Relaxed surfaces of AlMo4S8 (F-43m)

Miller indices refer to the conventional cell with roughly a = 9.7 Å. A slab's termination, or an adsorbate's site, needn't be the most stable one. Unless it was free, the lattice is the bulk crystal's, which may come from another functional.

A (110) slab (3 Al, 12 Mo and 24 S atoms, net moment 3 μB), relaxed in r2SCAN:
39
Lattice="6.8804 0 0 0.1593 9.7852 0 0 0 25.2832" pbc="T T F"
S 6.905 3.743 7.352
S 0.198 8.266 7.356
Mo 0.148 6.027 8.03
Al 0.2 9.767 9.091
S 1.848 1.38 9.175
S 5.113 1.383 9.17
S 5.061 6.139 9.189
Mo 1.421 3.836 9.266
Mo 5.579 3.813 9.324
S 1.991 6.131 9.343
Mo 6.925 5.917 10.659
S 3.495 3.555 10.781
S 3.551 8.49 10.761
S 6.991 8.495 11.037
S 0.087 3.6 11.113
Mo 3.479 0.989 11.174
S 1.679 1.29 12.642
S 5.273 1.35 12.642
Al 3.489 4.883 12.642
S 1.662 6.213 12.642
S 5.308 6.23 12.642
Mo 2.164 8.786 12.642
Mo 4.939 8.846 12.642
Mo 3.479 0.989 14.109
S 0.087 3.6 14.17
S 6.991 8.495 14.247
S 3.495 3.555 14.502
S 3.551 8.49 14.522
Mo 6.925 5.917 14.624
S 1.991 6.131 15.94
Mo 1.421 3.836 16.017
Mo 5.579 3.813 15.959
S 1.848 1.38 16.108
S 5.113 1.383 16.114
S 5.061 6.139 16.095
Al 0.2 9.767 16.192
Mo 0.148 6.027 17.253
S 6.905 3.743 17.931
S 0.198 8.266 17.928

A (110) slab with H added as an adsorbate (3 Al, 1 H, 12 Mo and 24 S atoms, net moment 2 μB), relaxed in r2SCAN with the first 23 atoms held:
40
Lattice="6.8804 0 0 0.1593 9.7852 0 0 0 25.2832" pbc="T T F"
S 6.905 3.743 6.102
S 0.198 8.266 6.106
Mo 0.148 6.027 6.78
Al 0.2 9.767 7.841
S 1.848 1.38 7.925
S 5.113 1.383 7.92
S 5.061 6.139 7.939
Mo 1.421 3.836 8.016
Mo 5.579 3.813 8.074
S 1.991 6.131 8.093
Mo 6.925 5.917 9.409
S 3.495 3.555 9.531
S 3.551 8.49 9.511
S 6.991 8.495 9.787
Mo 3.479 0.989 9.924
S 0.087 3.6 9.863
S 1.679 1.29 11.392
S 5.273 1.35 11.392
Al 3.489 4.883 11.392
S 1.662 6.213 11.392
S 5.308 6.23 11.392
Mo 2.164 8.786 11.392
Mo 4.939 8.846 11.392
Mo 3.475 0.995 12.846
S 6.922 3.598 12.909
S 6.987 8.484 12.987
S 3.492 3.573 13.26
S 3.545 8.498 13.273
Mo 6.947 5.898 13.4
Mo 1.397 3.839 14.742
Al 6.873 0.103 14.783
Mo 5.588 3.864 14.759
S 1.983 6.137 14.81
S 5.062 6.183 14.847
S 1.848 1.362 14.859
S 5.056 1.407 14.869
Mo 0.096 5.834 16.058
S 7.007 8.354 16.643
S 0.059 3.579 16.704
H 1.437 8.529 16.896

A (110) slab with H added as an adsorbate (3 Al, 1 H, 12 Mo and 24 S atoms, net moment 2 μB), relaxed in r2SCAN with the first 23 atoms held:
40
Lattice="6.8804 0 0 0.1593 9.7852 0 0 0 25.2832" pbc="T T F"
S 6.905 3.743 6.102
S 0.198 8.266 6.106
Mo 0.148 6.027 6.78
Al 0.2 9.767 7.841
S 1.848 1.38 7.925
S 5.113 1.383 7.92
S 5.061 6.139 7.939
Mo 1.421 3.836 8.016
Mo 5.579 3.813 8.074
S 1.991 6.131 8.093
Mo 6.925 5.917 9.409
S 3.495 3.555 9.531
S 3.551 8.49 9.511
S 6.991 8.495 9.787
Mo 3.479 0.989 9.924
S 0.087 3.6 9.863
S 1.679 1.29 11.392
S 5.273 1.35 11.392
Al 3.489 4.883 11.392
S 1.662 6.213 11.392
S 5.308 6.23 11.392
Mo 2.164 8.786 11.392
Mo 4.939 8.846 11.392
Mo 3.488 0.997 12.836
S 0.065 3.59 12.933
S 6.966 8.488 12.994
S 3.497 3.578 13.275
S 3.547 8.503 13.271
Mo 6.936 5.905 13.383
S 1.707 1.311 14.789
Mo 1.42 3.937 14.775
Mo 5.599 3.877 14.775
S 1.949 6.223 14.773
S 5.045 6.171 14.797
S 5.027 1.4 14.886
Al 6.833 9.634 14.985
H 2.393 0.974 15.898
Mo 6.943 5.975 16.043
S 0.084 3.703 16.725
S 6.967 8.282 16.738

A (110) slab with H added as an adsorbate (3 Al, 1 H, 12 Mo and 24 S atoms, net moment 2 μB), relaxed in r2SCAN with the first 23 atoms held:
40
Lattice="6.8804 0 0 0.1593 9.7852 0 0 0 25.2832" pbc="T T F"
S 6.905 3.743 6.102
S 0.198 8.266 6.106
Mo 0.148 6.027 6.78
Al 0.2 9.767 7.841
S 1.848 1.38 7.925
S 5.113 1.383 7.92
S 5.061 6.139 7.939
Mo 1.421 3.836 8.016
Mo 5.579 3.813 8.074
S 1.991 6.131 8.093
Mo 6.925 5.917 9.409
S 3.495 3.555 9.531
S 3.551 8.49 9.511
S 6.991 8.495 9.787
Mo 3.479 0.989 9.924
S 0.087 3.6 9.863
S 1.679 1.29 11.392
S 5.273 1.35 11.392
Al 3.489 4.883 11.392
S 1.662 6.213 11.392
S 5.308 6.23 11.392
Mo 2.164 8.786 11.392
Mo 4.939 8.846 11.392
Mo 3.481 0.991 12.87
S 0.1 3.587 12.999
S 6.99 8.487 12.982
S 3.504 3.559 13.236
S 3.557 8.491 13.268
Mo 6.91 5.909 13.392
Mo 5.53 3.82 14.716
S 2.016 6.133 14.656
S 5.035 6.143 14.817
S 1.869 1.329 14.858
S 5.11 1.362 14.888
Mo 1.526 3.84 14.877
Al 0.201 9.775 14.915
H 2.983 3.806 15.91
Mo 0.145 6.047 15.949
S 6.898 3.759 16.674
S 0.198 8.259 16.657

A (110) slab with H added as an adsorbate (3 Al, 1 H, 12 Mo and 24 S atoms, net moment 2 μB), relaxed in r2SCAN with the first 23 atoms held:
40
Lattice="6.8804 0 0 0.1593 9.7852 0 0 0 25.2832" pbc="T T F"
S 6.905 3.743 6.102
S 0.198 8.266 6.106
Mo 0.148 6.027 6.78
Al 0.2 9.767 7.841
S 1.848 1.38 7.925
S 5.113 1.383 7.92
S 5.061 6.139 7.939
Mo 1.421 3.836 8.016
Mo 5.579 3.813 8.074
S 1.991 6.131 8.093
Mo 6.925 5.917 9.409
S 3.495 3.555 9.531
S 3.551 8.49 9.511
S 6.991 8.495 9.787
Mo 3.479 0.989 9.924
S 0.087 3.6 9.863
S 1.679 1.29 11.392
S 5.273 1.35 11.392
Al 3.489 4.883 11.392
S 1.662 6.213 11.392
S 5.308 6.23 11.392
Mo 2.164 8.786 11.392
Mo 4.939 8.846 11.392
Mo 3.482 0.991 12.855
S 0.086 3.63 12.881
S 6.989 8.499 12.995
S 3.491 3.556 13.25
S 3.556 8.486 13.275
Mo 6.905 5.932 13.399
Mo 5.629 3.872 14.707
S 2.002 6.101 14.678
S 5.115 1.416 14.837
Mo 1.379 3.822 14.761
Al 0.041 0.032 14.893
S 1.864 1.396 14.855
S 5.091 6.129 14.938
Mo 0.304 6.116 16.141
S 6.87 3.765 16.697
S 0.21 8.362 16.656
H 1.49 5.766 17.347
